Na2CuCaYS4 (P-42m)

This crystal was derived from Na3CaYSe4 (P-43m; itself a randomly generated crystal) by replacing Se by S, then replacing 33.3% of the Na by Cu in an ordered pattern.

Structure relaxed by r2SCAN in the program VASP. Also run on that structure: the hybrid B3LYP (Quantum ESPRESSO). Relaxed separately: PBEsol (VASP) and the machine-learned potential PET-OMAD-S.

Computing times, on virtual CPUs of a shared Intel Xeon server
Method | k-points | One run
r2SCAN (VASP) | 4×4×4 | not given
r2SCAN (GPAW) | 4×4×4 | 5.5 min on 4 CPUs
PBEsol (VASP) | 4×4×4 | not given
rSCAN (VASP) | 4×4×4 | not given
B3LYP (Quantum ESPRESSO) | 2×2×2 | not given
PET-OMAD-S | n/a | under 1 s on 1 CPU
One run is the wall time to compute the 9-atom cell from scratch, at fixed geometry with those k-points, plus any analysis of its bands, orbitals and charges, which differs between methods.

The formation energy's elemental references include the S8 molecule.

Property | Method and value
Band gap (eV) | r2SCAN gives 1.87, B3LYP gives 3.22, PBEsol gives 1.52
Formation energy (eV/atom) | r2SCAN gives −1.405, PBEsol gives −1.192, PET-OMAD-S gives −1.214
Volume per atom (Å³) | r2SCAN gives 25.23, PBEsol gives 24.64, PET-OMAD-S gives 24.60
Bulk modulus (GPa) | PET-OMAD-S gives 51
Harmonic-mean electron mass (m_e) | r2SCAN gives 0.523, PBEsol gives 0.473
Harmonic-mean hole mass (m_e) | PBEsol gives 1.51

In r2SCAN the gap is direct; the valence edge is mainly Cu d and S p; the conduction edge is mainly Y d and Cu s.

At 0 K, PET-OMAD-S finds no imaginary vibration in a supercell of 72 atoms.

{"space_group": "P-42m (No. 111)", "abc_angstrom": [6.209, 6.209, 5.891], "angles": [90, 90, 90], "sites": [["Cu", "1c", 0, 0, 0.5], ["Na", "2e", 0, 0.5, 0], ["Ca", "1a", 0, 0, 0], ["S", "4n", 0.2363, 0.2363, 0.718], ["Y", "1b", 0.5, 0.5, 0.5]]}

Y has 4 S at 2.65 Å.